Relaxed structures from a DFT study of the reaction O-ZrCl3* + H2O → O-ZrCl2(OH)* + HCl (co-reactant's ligand exchange; following O-H* + ZrCl4 → O-ZrCl3* + HCl; the grafted Zr is bonded to one O and one OH of the surface) on amorphous InGaZnO4 with 6.9 OH per nm²

They can include metastable forms and reference structures, such as a clean host or a free molecule. Learned potentials proposed many of the starting structures, and made any amorphous part.

A slab (Cl2Ga12H14In12O56Zn12Zr), relaxed in r2SCAN+rVV10 with the first 49 atoms held:
109
Lattice="10.829 0 0 0.3179 10.7511 0 0 0 27.5" pbc="T T F"
H 6.159 1.301 6.038
H 9.985 6.903 6
O 6.706 1.677 6.732
H 1.832 8.44 6.737
O 10.09 6.826 6.95
O 8.868 9.608 7.05
H 6.772 5.285 7.134
O 2.513 8.651 7.381
H 3.297 10.146 7.561
Zn 3.717 7.121 7.902
Zn 6.086 3.032 8.03
O 6.423 4.947 7.963
O 2.601 5.678 8.016
In 7.698 0.346 8.124
Zn 0.766 6.134 8.088
Ga 9.493 8.29 8.071
O 3.888 10.652 8.162
O 5.386 7.717 8.442
O 4.489 2.702 9.114
O 0.259 7.92 9.051
O 1.716 3.176 9.243
Zn 1.709 9.127 9.236
Ga 4.83 9.322 9.173
O 7.258 2.042 9.269
In 2.622 1.39 9.402
H 9.552 5.044 9.396
O 10.501 5.272 9.447
O 8.415 7.617 9.45
O 6.345 10.305 9.376
In 3.377 4.463 9.578
In 6.727 6.307 9.645
O 9.246 10.39 9.787
O 0.994 0.127 9.881
O 3.435 8.628 10.243
In 5.629 1.426 10.6
O 8.09 4.944 10.619
O 4.987 5.459 10.582
Ga 10.218 0.599 10.681
O 9.913 2.411 10.734
Zn 8.079 2.971 10.749
In 10.23 7.105 10.838
In 7.68 9.351 10.783
In 0.573 3.853 10.89
O 3.678 0.929 11.12
O 2.184 5.177 11.183
Zn 4.381 7.154 11.381
O 6.286 7.765 11.385
O 6.467 2.804 11.964
Zn 2.419 8.978 11.968
O 0.55 8.532 11.853
O 6.555 0.068 11.981
O 10.43 5.543 12.196
O 1.533 2.359 12.276
Zn 5.692 4.579 12.276
Ga 8.704 4.998 12.426
O 10 0.36 12.539
O 8.74 8.305 12.456
Ga 2.92 1.223 12.83
O 3.289 7.359 12.891
Ga 7.079 7.541 13.071
Ga 10.242 9.34 13.061
O 8.939 3.338 13.175
O 7.198 5.719 13.211
In 2.266 5.443 13.271
O 2.976 10.178 13.318
In 6.504 1.255 13.62
In 10.769 2.209 13.644
O 4.24 4.659 13.598
O 4.392 1.699 13.894
O 5.986 8.415 14.229
Zn 4.089 8.595 14.191
O 0.997 4.052 14.593
Ga 4.729 3.321 14.722
O 1.193 6.663 14.671
O 10.695 9.539 14.82
O 1.441 1.305 14.879
O 6.558 2.995 14.926
Ga 8.321 3.475 14.95
Zn 1.771 10.179 14.95
H 1.742 7.336 15.135
O 7.638 10.73 15.055
O 9.44 2.08 15.408
O 9.154 5.006 15.492
O 2.778 8.66 15.631
Zn 9.11 0.226 15.684
Ga 6.855 9.188 15.684
Ga 0.249 5.426 15.75
O 8.27 8.065 15.952
In 1.721 2.733 16.347
O 3.807 3.342 16.323
Zn 10.247 8.506 16.474
H 3.117 8.732 16.535
Ga 8.502 6.355 16.621
H 3.886 4.163 16.823
H 10.102 2.233 16.877
O 5.487 9.355 16.859
O 10.315 6.695 16.989
O 1.39 4.704 17.123
O 10.188 10.258 17.351
O 7.136 5.615 17.504
O 10.814 2.192 17.573
H 5.745 9.691 17.721
H 3.059 0.683 17.817
O 2.233 1.176 17.803
H 1.014 4.839 18
H 6.61 6.255 17.991
Zr 0.377 0.37 18.471
Cl 2.027 9.056 18.693
Cl 10.428 0.736 20.675
